Relaxed structures from a DFT study of Zn on W's site in free-standing monolayer 2H-WSe2

They can include metastable forms and reference structures, such as a clean host or a free molecule. Learned potentials proposed many of the starting structures, and made any amorphous part.

A slab (Se72W35Zn, charge -1, net moment 1 μB), relaxed in HSE06:
108
Lattice="19.7233 0 0 -9.8616 17.0809 0 0 0 19" pbc="T T F"
Se 6.575 1.897 7.84
Se 9.861 1.899 7.838
Se 13.146 1.897 7.84
Se 0 2.003 7.846
Se 4.93 4.747 7.839
Se 8.217 4.745 7.84
Se 11.505 4.745 7.84
Se 14.792 4.747 7.84
Se -1.652 4.802 7.821
Se 1.652 4.806 7.818
Se -3.29 7.605 7.835
Se -0.001 7.613 7.838
Se 3.29 7.606 7.835
Se 6.575 7.591 7.838
Se 9.861 7.592 7.84
Se 13.147 7.591 7.838
Se -4.92 10.428 7.835
Se -1.639 10.44 7.834
Se 1.639 10.441 7.834
Se 4.919 10.429 7.835
Se 8.215 10.438 7.839
Se 11.506 10.438 7.84
Se -6.525 13.246 7.819
Se 6.525 13.247 7.819
Se -3.267 13.273 7.838
Se 0 13.28 7.834
Se 3.268 13.274 7.838
Se -8.114 16.072 7.839
Se -4.872 16.108 7.819
Se -1.629 16.127 7.835
Se 1.63 16.127 7.835
Se 4.876 16.11 7.821
Se 8.125 16.078 7.844
Se 3.268 1.886 7.865
Se 16.451 1.89 7.862
Se 9.862 13.307 7.865
W 9.862 0 9.5
W 4.934 2.85 9.5
W 8.219 2.845 9.5
W 11.503 2.846 9.5
W 14.788 2.849 9.501
W -1.663 2.953 9.501
W 1.654 2.959 9.5
W -3.292 5.719 9.5
W 0.001 5.723 9.5
W 3.291 5.72 9.5
W 6.573 5.696 9.5
W 9.861 5.694 9.5
W 13.149 5.696 9.5
W -4.931 8.54 9.5
W 4.93 8.541 9.5
W 8.215 8.54 9.5
W 11.507 8.54 9.5
W -1.646 8.553 9.5
W 1.645 8.553 9.5
W -6.554 11.371 9.5
W -3.277 11.378 9.5
W 0 11.387 9.5
W 3.277 11.379 9.5
W 6.553 11.371 9.5
W 9.861 11.383 9.5
W -8.127 14.166 9.499
W -4.903 14.218 9.5
W -1.631 14.229 9.5
W 1.632 14.23 9.5
W 4.905 14.218 9.5
W 8.126 14.169 9.5
W -6.47 17.036 9.499
W 6.473 17.044 9.501
Zn -9.847 17.073 9.498
W -3.262 17.071 9.5
W 3.262 17.072 9.5
Se 3.268 1.886 11.135
Se 16.451 1.89 11.14
Se 9.862 13.307 11.135
Se 6.575 1.897 11.16
Se 9.861 1.899 11.162
Se 13.146 1.897 11.161
Se 0 2.005 11.156
Se 4.93 4.747 11.16
Se 8.217 4.745 11.159
Se 11.504 4.745 11.16
Se 14.792 4.748 11.161
Se -1.652 4.803 11.18
Se 1.652 4.806 11.182
Se -3.29 7.606 11.165
Se 0 7.613 11.162
Se 3.29 7.606 11.165
Se 6.575 7.591 11.162
Se 9.861 7.592 11.16
Se 13.147 7.591 11.162
Se -4.92 10.428 11.164
Se -1.639 10.44 11.166
Se 1.639 10.441 11.166
Se 4.919 10.428 11.165
Se 8.215 10.438 11.16
Se 11.506 10.438 11.16
Se -6.525 13.247 11.18
Se 6.526 13.247 11.181
Se -3.267 13.273 11.162
Se 0 13.28 11.166
Se 3.268 13.274 11.162
Se -8.116 16.074 11.158
Se -4.873 16.109 11.18
Se -1.629 16.127 11.164
Se 1.63 16.127 11.165
Se 4.876 16.11 11.18
Se 8.127 16.078 11.155

A slab (Se72W35Zn, charge -2, net moment 2 μB), relaxed in r2SCAN+rVV10:
108
Lattice="19.7951 0 0 -9.8975 17.143 0 0 0 19" pbc="T T F"
Se 6.59 1.898 7.836
Se 9.898 1.9 7.834
Se 13.205 1.899 7.836
Se 0.001 2.028 7.847
Se -1.655 4.837 7.809
Se 1.656 4.837 7.809
Se 4.94 4.756 7.836
Se 8.245 4.754 7.838
Se 11.551 4.754 7.838
Se 14.855 4.756 7.836
Se -3.302 7.639 7.832
Se 3.303 7.638 7.832
Se 6.596 7.611 7.835
Se 9.898 7.61 7.835
Se 13.2 7.611 7.835
Se 0 7.651 7.833
Se -4.941 10.47 7.828
Se -1.646 10.484 7.83
Se 1.646 10.484 7.83
Se 4.941 10.47 7.828
Se 8.242 10.463 7.836
Se 11.553 10.462 7.836
Se -6.576 13.305 7.824
Se -3.288 13.322 7.834
Se 0 13.33 7.829
Se 3.288 13.322 7.834
Se 6.576 13.305 7.824
Se 9.898 13.307 7.826
Se -8.181 16.139 7.838
Se 8.183 16.14 7.841
Se -4.899 16.163 7.809
Se -1.64 16.183 7.833
Se 1.64 16.183 7.833
Se 4.901 16.164 7.809
Se 3.259 1.88 7.871
Se 16.536 1.88 7.87
Zn -0.001 -0.001 9.486
W 8.246 2.847 9.499
W 11.549 2.847 9.499
W 4.941 2.851 9.499
W 14.854 2.851 9.499
W -1.652 2.996 9.501
W 1.652 2.997 9.501
W -3.299 5.745 9.499
W 3.299 5.745 9.499
W 6.591 5.708 9.499
W 9.898 5.707 9.499
W 13.204 5.708 9.499
W 0 5.757 9.5
W -4.948 8.576 9.499
W -1.652 8.591 9.499
W 1.652 8.591 9.499
W 4.949 8.576 9.499
W 8.246 8.558 9.498
W 11.55 8.558 9.498
W -6.575 11.413 9.498
W -3.293 11.42 9.498
W 0 11.433 9.499
W 3.294 11.42 9.498
W 6.575 11.413 9.497
W 9.898 11.414 9.497
W 8.232 14.193 9.495
W 11.563 14.194 9.495
W -4.929 14.276 9.498
W -1.64 14.277 9.499
W 1.641 14.277 9.498
W 4.929 14.276 9.497
W -6.513 17.065 9.497
W -3.285 17.128 9.499
W 0 17.139 9.499
W 3.285 17.128 9.498
W 6.514 17.065 9.497
Se 3.26 1.878 11.127
Se 16.535 1.878 11.128
Se -8.189 16.144 11.145
Se 8.19 16.144 11.143
Se 6.59 1.898 11.162
Se 9.898 1.9 11.164
Se 13.205 1.898 11.161
Se 0 2.032 11.156
Se -1.656 4.839 11.191
Se 1.656 4.839 11.191
Se 4.94 4.756 11.162
Se 8.245 4.754 11.16
Se 11.551 4.754 11.16
Se 14.855 4.756 11.162
Se -3.303 7.639 11.166
Se 3.303 7.639 11.166
Se 6.596 7.612 11.162
Se 9.898 7.61 11.162
Se 13.199 7.612 11.162
Se 0 7.652 11.165
Se -4.942 10.471 11.168
Se -1.646 10.484 11.167
Se 1.647 10.484 11.167
Se 4.942 10.471 11.168
Se 8.243 10.464 11.158
Se 11.552 10.464 11.159
Se -6.578 13.306 11.169
Se -3.289 13.322 11.162
Se 0 13.33 11.168
Se 3.289 13.322 11.162
Se 6.578 13.306 11.169
Se 9.897 13.309 11.165
Se -4.902 16.163 11.187
Se -1.64 16.183 11.164
Se 1.641 16.183 11.164
Se 4.902 16.163 11.186

A slab (Se72W35Zn, charge -2, net moment 2 μB), relaxed in HSE06:
108
Lattice="19.7233 0 0 -9.8616 17.0809 0 0 0 19" pbc="T T F"
Se 6.568 1.893 7.839
Se 9.862 1.895 7.838
Se 13.157 1.893 7.841
Se 0.001 2.035 7.847
Se 4.923 4.742 7.839
Se 8.215 4.739 7.841
Se 11.509 4.738 7.842
Se 14.801 4.741 7.841
Se -1.65 4.825 7.812
Se 1.65 4.827 7.811
Se -3.291 7.614 7.836
Se 0 7.628 7.837
Se 3.291 7.615 7.835
Se 6.572 7.585 7.839
Se 9.862 7.583 7.838
Se 13.152 7.585 7.839
Se -4.924 10.434 7.832
Se -1.641 10.448 7.834
Se 1.64 10.449 7.834
Se 4.923 10.434 7.832
Se 8.211 10.425 7.841
Se 11.511 10.425 7.841
Se -6.554 13.259 7.83
Se -3.277 13.275 7.838
Se 0 13.284 7.833
Se 3.276 13.275 7.838
Se 6.554 13.258 7.831
Se 9.862 13.256 7.83
Se -8.147 16.081 7.843
Se -4.88 16.106 7.811
Se -1.633 16.126 7.837
Se 1.634 16.126 7.838
Se 4.88 16.106 7.814
Se 8.142 16.077 7.839
Se 3.249 1.876 7.876
Se 16.476 1.873 7.878
W 4.926 2.844 9.498
W 8.217 2.839 9.499
W 11.507 2.839 9.5
W 14.798 2.844 9.5
W -1.646 2.993 9.502
W 1.648 2.994 9.501
W -3.288 5.729 9.5
W 0 5.742 9.5
W 3.289 5.729 9.499
W 6.568 5.689 9.499
W 9.862 5.687 9.499
W 13.156 5.689 9.5
W -4.931 8.547 9.499
W 4.931 8.547 9.499
W 8.216 8.527 9.499
W 11.508 8.527 9.499
W -1.646 8.563 9.5
W 1.646 8.563 9.499
W -6.552 11.372 9.498
W -3.282 11.381 9.499
W 0 11.394 9.499
W 3.282 11.381 9.499
W 6.551 11.371 9.499
W 9.861 11.37 9.498
W 8.207 14.141 9.497
W 11.517 14.141 9.496
W -4.91 14.227 9.498
W -1.635 14.227 9.499
W 1.635 14.227 9.499
W 4.909 14.226 9.499
W -6.485 17.004 9.496
W 6.486 17.002 9.499
W -3.272 17.068 9.498
W 0 17.079 9.499
W 3.271 17.068 9.5
Zn 9.857 17.075 9.488
Se 3.251 1.874 11.122
Se 16.475 1.872 11.123
Se -8.152 16.085 11.144
Se 6.567 1.893 11.158
Se 9.861 1.895 11.161
Se 13.156 1.893 11.159
Se 0.002 2.038 11.156
Se 4.923 4.742 11.158
Se 8.215 4.739 11.156
Se 11.509 4.739 11.157
Se 14.801 4.742 11.159
Se -1.65 4.827 11.189
Se 1.651 4.827 11.188
Se -3.291 7.615 11.163
Se 0 7.628 11.162
Se 3.291 7.615 11.163
Se 6.572 7.585 11.159
Se 9.862 7.583 11.159
Se 13.151 7.586 11.159
Se -4.924 10.435 11.166
Se -1.641 10.449 11.165
Se 1.64 10.449 11.164
Se 4.923 10.434 11.166
Se 8.212 10.425 11.156
Se 11.511 10.426 11.156
Se -6.555 13.26 11.165
Se -3.278 13.276 11.159
Se -0.001 13.284 11.165
Se 3.277 13.275 11.16
Se 6.556 13.259 11.165
Se 9.862 13.257 11.164
Se -4.881 16.106 11.184
Se -1.634 16.126 11.161
Se 1.633 16.126 11.162
Se 4.881 16.105 11.185
Se 8.149 16.08 11.15

A slab (Se72W35Zn, charge -2), relaxed in HSE06:
108
Lattice="19.7233 0 0 -9.8616 17.0809 0 0 0 19" pbc="T T F"
Se 6.569 1.894 7.839
Se 9.862 1.895 7.838
Se 13.154 1.894 7.84
Se 0.001 2.026 7.849
Se 4.924 4.742 7.839
Se 8.215 4.74 7.841
Se 11.508 4.74 7.841
Se 14.8 4.741 7.841
Se -1.65 4.821 7.813
Se 1.65 4.822 7.812
Se -3.291 7.612 7.835
Se 0 7.624 7.837
Se 3.291 7.613 7.835
Se 6.572 7.586 7.838
Se 9.862 7.585 7.838
Se 13.151 7.586 7.839
Se -4.923 10.433 7.832
Se -1.64 10.446 7.834
Se 1.64 10.447 7.834
Se 4.922 10.434 7.832
Se 8.212 10.427 7.841
Se 11.511 10.427 7.84
Se -6.552 13.258 7.831
Se -3.275 13.274 7.837
Se 0 13.283 7.833
Se 3.275 13.275 7.838
Se 6.551 13.258 7.832
Se 9.862 13.263 7.832
Se -8.137 16.08 7.84
Se -4.877 16.106 7.813
Se -1.632 16.125 7.836
Se 1.632 16.126 7.837
Se 4.877 16.107 7.815
Se 8.136 16.08 7.842
Se 3.252 1.876 7.874
Se 16.47 1.875 7.875
W 4.928 2.844 9.498
W 8.217 2.84 9.499
W 11.506 2.84 9.499
W 14.796 2.844 9.5
W -1.653 2.987 9.501
W 1.651 2.988 9.5
W -3.288 5.727 9.5
W 0 5.738 9.5
W 3.288 5.727 9.499
W 6.569 5.69 9.499
W 9.862 5.689 9.499
W 13.155 5.69 9.499
W -4.931 8.546 9.499
W 4.93 8.546 9.499
W 8.216 8.529 9.498
W 11.507 8.529 9.499
W -1.646 8.56 9.499
W 1.646 8.561 9.499
W -6.551 11.371 9.498
W -3.281 11.38 9.499
W 0 11.392 9.499
W 3.281 11.38 9.499
W 6.551 11.371 9.498
W 9.862 11.373 9.498
W 8.201 14.148 9.497
W 11.523 14.147 9.496
W -4.906 14.225 9.498
W -1.634 14.227 9.499
W 1.634 14.227 9.499
W 4.906 14.226 9.499
W -6.482 17.007 9.497
W 6.483 17.008 9.499
W -3.269 17.068 9.498
W 0 17.078 9.499
W 3.268 17.068 9.5
Zn 9.864 17.066 9.491
Se 3.253 1.874 11.123
Se 16.47 1.874 11.125
Se -8.142 16.083 11.147
Se 8.142 16.082 11.149
Se 6.569 1.893 11.158
Se 9.861 1.896 11.16
Se 13.153 1.894 11.159
Se 0.001 2.031 11.154
Se 4.924 4.742 11.158
Se 8.215 4.74 11.157
Se 11.508 4.74 11.157
Se 14.799 4.742 11.159
Se -1.65 4.822 11.188
Se 1.651 4.823 11.187
Se -3.291 7.613 11.163
Se 0 7.625 11.162
Se 3.291 7.613 11.163
Se 6.572 7.587 11.159
Se 9.862 7.585 11.159
Se 13.151 7.587 11.159
Se -4.923 10.434 11.166
Se -1.641 10.447 11.164
Se 1.64 10.447 11.164
Se 4.923 10.434 11.166
Se 8.213 10.428 11.156
Se 11.51 10.428 11.156
Se -6.553 13.259 11.164
Se -3.275 13.274 11.16
Se 0 13.283 11.165
Se 3.275 13.274 11.16
Se 6.553 13.259 11.164
Se 9.862 13.264 11.162
Se -4.878 16.106 11.183
Se -1.633 16.125 11.161
Se 1.632 16.125 11.162
Se 4.878 16.106 11.184

A slab (Se72W35Zn, charge +2), relaxed in rev-vdW-DF2:
108
Lattice="19.8263 0 0 -9.9132 17.1701 0 0 0 19" pbc="T T F"
Se 3.283 1.896 7.833
Se 6.612 1.913 7.816
Se 9.913 1.914 7.81
Se 13.214 1.913 7.816
Se 16.544 1.895 7.834
Se 0 2.028 7.825
Se -1.666 4.833 7.8
Se 1.666 4.834 7.8
Se 4.962 4.77 7.816
Se 8.262 4.77 7.819
Se 11.564 4.77 7.819
Se 14.864 4.769 7.816
Se -3.311 7.643 7.817
Se 3.311 7.643 7.817
Se 6.613 7.628 7.81
Se 9.913 7.629 7.818
Se 13.213 7.628 7.81
Se 0 7.652 7.817
Se -4.949 10.48 7.816
Se -1.649 10.494 7.812
Se 1.649 10.494 7.812
Se 4.949 10.48 7.816
Se 8.263 10.487 7.814
Se 11.563 10.488 7.815
Se -6.559 13.309 7.797
Se -3.286 13.344 7.817
Se 3.286 13.344 7.816
Se 6.559 13.309 7.798
Se 0 13.351 7.812
Se 9.912 13.38 7.831
Se -8.154 16.155 7.82
Se -4.893 16.197 7.799
Se -1.638 16.216 7.816
Se 1.637 16.216 7.816
Se 4.893 16.197 7.799
Se 8.156 16.156 7.823
Zn 0.004 0.003 9.498
W 6.627 0.004 9.501
W 9.913 0.013 9.501
W 13.198 0.004 9.501
W 4.956 2.861 9.501
W 8.265 2.859 9.501
W 11.561 2.859 9.501
W 14.871 2.861 9.501
W -1.668 2.969 9.502
W 1.668 2.969 9.501
W 0 5.746 9.501
W 3.317 5.738 9.501
W 6.608 5.728 9.501
W 9.913 5.723 9.501
W 13.218 5.728 9.501
W 16.51 5.737 9.501
W -1.655 8.596 9.501
W 1.655 8.596 9.501
W 4.968 8.578 9.501
W 8.256 8.583 9.5
W 11.57 8.583 9.5
W 14.858 8.578 9.501
W -3.296 11.438 9.501
W 0 11.447 9.501
W 3.296 11.438 9.5
W 6.603 11.428 9.499
W 9.913 11.448 9.499
W 13.223 11.429 9.5
W -8.175 14.24 9.497
W 8.174 14.241 9.499
W -4.937 14.297 9.5
W -1.641 14.306 9.501
W 1.641 14.306 9.501
W 4.937 14.297 9.5
W -6.508 17.129 9.499
W 6.508 17.129 9.5
Se 3.283 1.894 11.167
Se 6.612 1.912 11.186
Se 9.913 1.913 11.192
Se 13.214 1.912 11.186
Se 16.544 1.894 11.168
Se 0 2.029 11.177
Se -1.667 4.834 11.203
Se 1.666 4.833 11.202
Se 4.962 4.77 11.186
Se 8.263 4.771 11.184
Se 11.564 4.771 11.183
Se 14.864 4.769 11.186
Se -3.312 7.643 11.185
Se 3.312 7.644 11.186
Se 6.614 7.629 11.192
Se 9.913 7.63 11.183
Se 13.212 7.629 11.192
Se 0 7.652 11.185
Se -4.95 10.481 11.185
Se -1.649 10.495 11.19
Se 1.649 10.495 11.19
Se 4.95 10.481 11.185
Se 8.263 10.489 11.185
Se 11.562 10.489 11.185
Se -6.561 13.311 11.201
Se -3.287 13.344 11.184
Se 3.287 13.344 11.184
Se 6.56 13.309 11.201
Se 0 13.351 11.19
Se 9.913 13.381 11.165
Se -8.158 16.156 11.174
Se -4.895 16.197 11.201
Se -1.638 16.216 11.186
Se 1.638 16.216 11.185
Se 4.893 16.196 11.201
Se 8.156 16.155 11.176

A slab (Se72W35Zn, charge +1, net moment 1 μB), relaxed in rev-vdW-DF2:
108
Lattice="19.8263 0 0 -9.9132 17.1701 0 0 0 19" pbc="T T F"
Se 3.266 1.892 7.843
Se 6.604 1.908 7.816
Se 9.913 1.909 7.812
Se 13.221 1.908 7.815
Se 16.56 1.893 7.841
Se 0 2.069 7.818
Se 4.957 4.765 7.817
Se 8.26 4.765 7.819
Se 11.565 4.765 7.819
Se 14.869 4.766 7.816
Se -1.666 4.852 7.796
Se 1.666 4.852 7.797
Se -3.313 7.65 7.815
Se 3.312 7.65 7.816
Se 6.611 7.624 7.813
Se 9.913 7.622 7.817
Se 13.215 7.624 7.813
Se 0 7.664 7.816
Se -4.951 10.483 7.813
Se -1.651 10.501 7.813
Se 1.651 10.501 7.813
Se 4.951 10.483 7.813
Se 8.259 10.477 7.816
Se 11.567 10.477 7.816
Se -6.578 13.315 7.807
Se -3.293 13.346 7.817
Se 3.293 13.346 7.816
Se 6.578 13.315 7.807
Se 9.914 13.338 7.821
Se 0 13.354 7.813
Se -8.19 16.158 7.827
Se -4.91 16.197 7.803
Se -1.644 16.215 7.818
Se 1.643 16.215 7.817
Se 4.909 16.197 7.802
Se 8.19 16.158 7.826
W 6.62 0.001 9.5
W 9.913 0.007 9.5
W 13.206 0.001 9.499
Zn -0.002 0.053 9.508
W 4.95 2.856 9.5
W 8.261 2.854 9.5
W 11.565 2.854 9.5
W 14.876 2.856 9.499
W -1.659 2.993 9.5
W 1.659 2.994 9.5
W -3.316 5.746 9.499
W 3.315 5.746 9.5
W 6.605 5.722 9.5
W 9.913 5.718 9.5
W 13.221 5.722 9.499
W 0 5.762 9.5
W -1.657 8.602 9.5
W 1.656 8.602 9.5
W 4.965 8.584 9.5
W 8.259 8.573 9.5
W 11.567 8.573 9.5
W 14.861 8.584 9.5
W -3.301 11.441 9.5
W 3.301 11.441 9.5
W 6.598 11.424 9.5
W 9.913 11.427 9.5
W 13.228 11.424 9.5
W 0 11.451 9.5
W 8.222 14.228 9.5
W 11.605 14.228 9.501
W -4.941 14.298 9.501
W -1.645 14.305 9.5
W 1.645 14.305 9.5
W 4.941 14.298 9.499
W -6.54 17.108 9.501
W 6.54 17.109 9.499
Se 3.266 1.893 11.158
Se 6.605 1.908 11.185
Se 9.913 1.909 11.187
Se 13.222 1.908 11.184
Se 16.56 1.893 11.157
Se 0 2.072 11.185
Se 4.957 4.766 11.183
Se 8.261 4.765 11.181
Se 11.566 4.765 11.18
Se 14.869 4.765 11.182
Se -1.667 4.852 11.203
Se 1.666 4.852 11.204
Se -3.313 7.65 11.184
Se 3.312 7.65 11.184
Se 6.611 7.624 11.187
Se 9.913 7.622 11.183
Se 13.215 7.624 11.186
Se 0 7.664 11.184
Se -4.951 10.483 11.187
Se -1.651 10.501 11.187
Se 1.651 10.501 11.186
Se 4.951 10.483 11.187
Se 8.259 10.477 11.184
Se 11.567 10.477 11.184
Se -6.578 13.315 11.194
Se -3.293 13.346 11.183
Se 3.293 13.346 11.183
Se 6.578 13.315 11.193
Se 9.913 13.338 11.18
Se 0 13.354 11.187
Se -8.187 16.156 11.178
Se -4.909 16.197 11.199
Se -1.643 16.215 11.182
Se 1.643 16.215 11.182
Se 4.91 16.198 11.197
Se 8.188 16.157 11.175

A slab (Se72W35Zn, net moment 2 μB), relaxed in rev-vdW-DF2:
108
Lattice="19.8263 0 0 -9.9132 17.1701 0 0 0 19" pbc="T T F"
Se 3.306 1.914 7.826
Se 6.618 1.909 7.817
Se 9.921 1.908 7.815
Se 13.232 1.904 7.819
Se 0.02 2.033 7.819
Se -1.655 4.837 7.796
Se 1.669 4.834 7.799
Se 4.964 4.777 7.817
Se 8.268 4.768 7.818
Se 11.574 4.764 7.821
Se 14.881 4.759 7.819
Se -3.307 7.646 7.818
Se 3.31 7.648 7.813
Se 6.614 7.628 7.815
Se 9.918 7.625 7.818
Se 13.221 7.624 7.815
Se 0.002 7.656 7.818
Se -4.953 10.489 7.815
Se -1.653 10.5 7.813
Se 1.645 10.497 7.814
Se 4.945 10.479 7.813
Se 8.259 10.482 7.817
Se 11.569 10.483 7.816
Se -6.587 13.331 7.802
Se 3.283 13.34 7.817
Se 6.561 13.307 7.798
Se 9.91 13.349 7.825
Se -3.3 13.352 7.819
Se -0.007 13.352 7.813
Se 8.16 16.136 7.815
Se -8.216 16.189 7.819
Se -4.926 16.209 7.802
Se -1.647 16.215 7.815
Se 1.638 16.212 7.818
Se 4.896 16.185 7.795
Se 16.579 1.875 7.857
W 9.91 0.003 9.499
Zn 19.777 0.029 9.482
W 4.969 2.868 9.498
W 8.271 2.86 9.499
W 11.575 2.853 9.499
W 14.887 2.852 9.5
W -1.618 2.984 9.502
W 1.704 2.97 9.499
W -3.304 5.74 9.5
W 6.615 5.726 9.499
W 9.92 5.72 9.499
W 13.23 5.72 9.499
W 0.002 5.753 9.5
W 3.315 5.752 9.499
W -1.654 8.601 9.499
W 1.657 8.599 9.499
W 4.96 8.583 9.499
W 8.262 8.578 9.499
W 11.572 8.577 9.498
W 14.865 8.586 9.499
W -6.599 11.437 9.498
W -3.303 11.444 9.499
W -0.005 11.449 9.499
W 3.295 11.436 9.499
W 6.589 11.423 9.498
W 9.914 11.433 9.497
W 8.193 14.209 9.496
W -8.219 14.254 9.495
W -4.953 14.307 9.497
W -1.649 14.308 9.499
W 1.638 14.302 9.499
W 4.932 14.292 9.499
W 6.52 17.08 9.5
W -6.541 17.161 9.496
W -3.291 17.167 9.498
W 3.29 17.162 9.5
Se 16.578 1.875 11.146
Se 3.306 1.912 11.169
Se 6.618 1.909 11.18
Se 9.92 1.908 11.184
Se 13.231 1.903 11.181
Se 0.019 2.032 11.179
Se -1.656 4.839 11.205
Se 1.67 4.833 11.2
Se 4.965 4.776 11.18
Se 8.268 4.768 11.18
Se 11.574 4.765 11.178
Se 14.88 4.76 11.181
Se -3.308 7.647 11.181
Se 3.311 7.648 11.186
Se 6.614 7.628 11.183
Se 9.918 7.626 11.18
Se 13.221 7.625 11.183
Se 0.002 7.657 11.181
Se -4.953 10.489 11.183
Se -1.654 10.5 11.185
Se 1.645 10.497 11.185
Se 4.946 10.48 11.185
Se 8.26 10.483 11.18
Se 11.568 10.484 11.18
Se -6.589 13.333 11.192
Se 3.284 13.34 11.181
Se 6.563 13.308 11.198
Se -3.302 13.353 11.178
Se -0.007 13.353 11.185
Se 9.911 13.351 11.167
Se 8.166 16.139 11.174
Se -8.226 16.196 11.163
Se -4.929 16.209 11.192
Se -1.648 16.215 11.183
Se 1.637 16.212 11.181
Se 4.896 16.184 11.204

A slab (Se72W35Zn, charge -1, net moment 3 μB), relaxed in rev-vdW-DF2:
108
Lattice="19.8263 0 0 -9.9132 17.1701 0 0 0 19" pbc="T T F"
Se 3.286 1.898 7.842
Se 6.609 1.906 7.821
Se 9.913 1.909 7.818
Se 13.217 1.906 7.82
Se 16.541 1.898 7.841
Se 0.001 2.005 7.827
Se -1.66 4.824 7.8
Se 1.66 4.824 7.8
Se 4.955 4.77 7.821
Se 8.26 4.769 7.822
Se 11.566 4.769 7.822
Se 14.871 4.771 7.82
Se -3.307 7.644 7.817
Se 3.307 7.644 7.817
Se 6.609 7.631 7.819
Se 9.913 7.632 7.822
Se 13.217 7.631 7.818
Se 0 7.651 7.82
Se -4.946 10.484 7.817
Se -1.648 10.495 7.815
Se 1.648 10.495 7.815
Se 4.946 10.484 7.816
Se 8.26 10.493 7.82
Se 11.567 10.493 7.82
Se -6.565 13.32 7.799
Se -3.287 13.345 7.82
Se 0 13.35 7.815
Se 3.287 13.345 7.819
Se 6.565 13.32 7.798
Se 9.913 13.375 7.841
Se -8.173 16.166 7.823
Se -4.905 16.196 7.8
Se -1.64 16.212 7.817
Se 1.639 16.212 7.816
Se 4.905 16.196 7.798
Se 8.176 16.167 7.824
Zn -0.001 0 9.496
W 9.913 0 9.5
W 4.958 2.863 9.501
W 8.262 2.859 9.501
W 11.564 2.859 9.5
W 14.868 2.863 9.5
W -1.667 2.965 9.501
W 1.667 2.965 9.502
W -3.306 5.747 9.5
W 0 5.748 9.501
W 3.306 5.747 9.501
W 6.607 5.726 9.501
W 9.913 5.723 9.501
W 13.219 5.726 9.5
W -4.957 8.585 9.501
W -1.654 8.597 9.501
W 1.654 8.597 9.501
W 4.957 8.585 9.501
W 8.258 8.585 9.501
W 11.568 8.585 9.501
W -6.589 11.434 9.501
W -3.295 11.439 9.501
W 0 11.447 9.501
W 3.295 11.439 9.5
W 6.59 11.434 9.5
W 9.913 11.445 9.5
W -8.179 14.244 9.499
W 8.179 14.244 9.499
W -4.935 14.296 9.501
W -1.64 14.304 9.501
W 1.641 14.304 9.5
W 4.935 14.296 9.499
W -6.512 17.131 9.5
W 6.512 17.131 9.499
W -3.283 17.16 9.501
W 3.284 17.16 9.499
Se 3.286 1.897 11.16
Se 6.609 1.906 11.181
Se 9.914 1.908 11.183
Se 13.218 1.906 11.18
Se 16.54 1.897 11.158
Se -0.001 2.006 11.176
Se -1.661 4.824 11.202
Se 1.66 4.824 11.202
Se 4.955 4.771 11.181
Se 8.26 4.769 11.18
Se 11.566 4.769 11.179
Se 14.871 4.77 11.18
Se -3.307 7.644 11.185
Se 3.307 7.644 11.185
Se 6.609 7.631 11.183
Se 9.913 7.632 11.179
Se 13.217 7.631 11.183
Se 0 7.651 11.182
Se -4.947 10.484 11.185
Se -1.648 10.495 11.186
Se 1.648 10.495 11.186
Se 4.947 10.485 11.184
Se 8.26 10.494 11.18
Se 11.567 10.494 11.18
Se -6.566 13.321 11.201
Se -3.288 13.345 11.182
Se 0 13.35 11.186
Se 3.288 13.345 11.18
Se 6.566 13.321 11.2
Se 9.913 13.376 11.158
Se -8.178 16.168 11.173
Se -4.906 16.196 11.202
Se -1.64 16.212 11.185
Se 1.64 16.212 11.184
Se 4.905 16.196 11.2
Se 8.177 16.168 11.172
